Relaxed surfaces of Ta5W11 (Pm)

Miller indices refer to the conventional cell with roughly a = 6.4 Å, b = 6.4 Å, c = 6.4 Å, beta = 90.0°. A slab's termination, or an adsorbate's site, needn't be the most stable one. Unless it was free, the lattice is the bulk crystal's, which may come from another functional.

A (10-1) slab (15 Ta and 33 W atoms), relaxed in r2SCAN with the first 16 atoms held:
48
Lattice="6.3958 0 0 0 9.0591 0 0 0 26.2685" pbc="T T F"
Ta 1.608 2.226 11.986
Ta 4.788 2.226 11.986
Ta 0 4.529 11.989
W 3.198 4.522 11.984
W 1.608 6.784 11.986
W 4.788 6.784 11.986
W 0 9.014 11.99
W 3.198 9.01 11.984
W 0 6.77 14.234
Ta 3.198 6.768 14.221
W 1.607 9.035 14.244
W 4.789 9.035 14.244
Ta 0 2.241 14.285
W 3.198 2.238 14.274
W 1.607 4.505 14.263
W 4.789 4.505 14.263
Ta 1.641 6.742 7.426
Ta 4.755 6.742 7.426
Ta 0 0.031 7.46
W 1.597 2.27 7.525
W 4.799 2.27 7.525
W 3.198 0.031 7.565
W 0 4.463 7.559
W 3.198 4.451 7.566
W 0 2.23 9.694
Ta 3.198 2.24 9.706
W 1.604 4.517 9.711
W 4.792 4.517 9.711
Ta 0 6.781 9.716
W 3.198 6.769 9.714
W 1.602 9.029 9.713
W 4.793 9.029 9.713
W 3.198 0.005 16.533
W 1.609 2.253 16.535
W 4.786 2.253 16.535
W 0 4.491 16.534
W 3.198 4.467 16.526
Ta 1.606 6.755 16.531
Ta 4.79 6.755 16.531
Ta 0 9.049 16.524
W 0 2.235 18.695
W 1.596 4.503 18.69
W 4.8 4.503 18.69
W 3.198 6.751 18.738
W 1.625 9.038 18.703
W 4.771 9.038 18.703
Ta 3.198 2.246 18.798
Ta 0 6.774 18.841

A (101) slab (15 Ta and 33 W atoms), relaxed in r2SCAN with the first 16 atoms held:
48
Lattice="6.3958 0 0 0 9.0672 0 0 0 26.2624" pbc="T T F"
Ta 0 0 12.028
W 3.198 0.005 12.02
W 1.607 2.279 12.004
W 4.789 2.279 12.004
W 0 4.533 11.983
W 3.198 4.539 11.98
W 1.607 6.793 12.004
W 4.789 6.793 12.004
W 1.608 0.002 14.283
W 4.788 0.002 14.283
Ta 0 2.238 14.27
W 3.198 2.249 14.266
Ta 1.608 4.536 14.255
Ta 4.788 4.536 14.255
W 0 6.822 14.269
Ta 3.198 6.835 14.267
W 3.198 0.018 7.531
W 1.591 2.248 7.546
W 4.805 2.248 7.546
Ta 0 4.542 7.452
W 1.641 6.823 7.546
W 4.754 6.823 7.546
W 0 9.05 7.518
W 3.198 4.528 7.561
Ta 1.605 0.002 9.724
Ta 4.791 0.002 9.724
W 0 2.3 9.715
Ta 3.198 2.301 9.742
W 1.604 4.534 9.731
W 4.792 4.534 9.731
Ta 0 6.758 9.732
W 3.198 6.78 9.725
W 3.198 0.018 16.538
W 1.61 2.251 16.543
W 4.786 2.251 16.543
Ta 0 4.547 16.544
W 3.198 4.527 16.55
W 1.606 6.825 16.542
W 4.79 6.825 16.542
W 0 9.058 16.543
W 0 2.326 18.679
W 1.62 4.537 18.722
W 4.776 4.537 18.722
W 3.198 6.762 18.686
Ta 1.593 0.005 18.794
Ta 4.802 0.005 18.794
Ta 3.198 2.332 18.788
Ta 0 6.736 18.777

A (011) slab (15 Ta and 33 W atoms), relaxed in r2SCAN with the first 16 atoms held:
48
Lattice="6.4085 0 0 0.0058 9.0541 0 0 0 26.2445" pbc="T T F"
W 1.586 2.267 11.99
Ta 4.773 2.27 11.988
W 3.163 4.531 11.978
W 6.4 4.532 11.977
W 1.592 6.77 11.99
W 4.78 6.773 11.988
W 3.172 9.038 11.998
Ta 6.409 9.036 11.999
W 1.586 4.514 14.242
Ta 4.773 4.516 14.239
W 3.17 6.791 14.24
Ta 6.41 6.794 14.237
Ta 3.155 2.236 14.267
W 6.394 2.242 14.262
W 1.592 9.042 14.265
W 4.78 9.043 14.262
Ta 6.401 4.487 7.448
Ta 4.796 6.826 7.429
W 0.02 0.043 7.533
W 3.141 0.012 7.545
W 1.626 2.247 7.534
W 4.746 2.226 7.527
W 1.574 6.799 7.531
W 3.176 4.512 7.556
W 3.173 2.273 9.709
Ta 6.407 2.288 9.709
W 1.588 4.524 9.724
W 4.782 4.533 9.707
Ta 3.167 6.77 9.73
W 6.398 6.765 9.702
W 1.591 9.048 9.711
Ta 4.783 9.04 9.709
W 6.392 0.007 16.526
W 1.585 2.236 16.524
W 4.773 2.228 16.536
W 3.168 4.514 16.534
Ta 6.4 4.491 16.522
W 1.588 6.785 16.529
Ta 4.77 6.8 16.53
W 3.166 9.041 16.524
W 3.168 2.263 18.685
W 1.595 4.502 18.701
W 4.759 4.522 18.703
W 0.011 6.739 18.699
W 1.569 9.045 18.685
Ta 6.395 2.282 18.773
Ta 3.13 6.746 18.809
Ta 4.79 9.029 18.776

A (110) slab (15 Ta and 33 W atoms), relaxed in r2SCAN with the first 16 atoms held:
48
Lattice="6.4087 0 0 -0.0058 9.054 0 0 0 26.248" pbc="T T F"
Ta 3.161 0.021 12.011
Ta 6.403 0.018 12.008
W 1.589 2.282 11.995
W 4.777 2.279 11.994
Ta -0.003 4.514 11.977
W 3.165 4.518 11.981
W 1.583 6.785 11.995
Ta 4.771 6.782 11.994
W 3.163 2.264 14.249
W 6.398 2.263 14.248
W 1.583 4.537 14.247
Ta 4.771 4.536 14.244
W 1.589 0.01 14.271
W 4.777 0.009 14.268
W 3.161 6.809 14.267
W 6.395 6.807 14.265
Ta 0.024 9.017 7.433
Ta 4.766 2.229 7.485
Ta 3.17 4.558 7.474
Ta 6.396 4.559 7.462
W 1.602 2.25 7.577
W 1.602 6.812 7.573
W 4.765 6.825 7.574
W 3.144 9.028 7.551
W 1.584 0.003 9.716
Ta 4.785 0.014 9.71
W 3.17 2.289 9.728
W 6.399 2.276 9.716
W 1.586 4.533 9.725
W 4.781 4.521 9.711
W 3.166 6.772 9.726
W 6.398 6.782 9.716
W 1.582 2.264 16.535
Ta 4.77 2.251 16.531
Ta 3.158 4.554 16.538
Ta 6.393 4.551 16.538
W 1.583 6.814 16.526
W 4.769 6.821 16.542
W 3.162 9.05 16.534
Ta 6.395 9.046 16.525
W 0.012 2.294 18.703
W 3.134 2.304 18.709
W 1.57 4.552 18.741
W 3.162 6.777 18.699
W 6.387 6.782 18.692
W 1.591 9.053 18.724
Ta 4.761 0.016 18.827
W 4.778 4.532 18.75
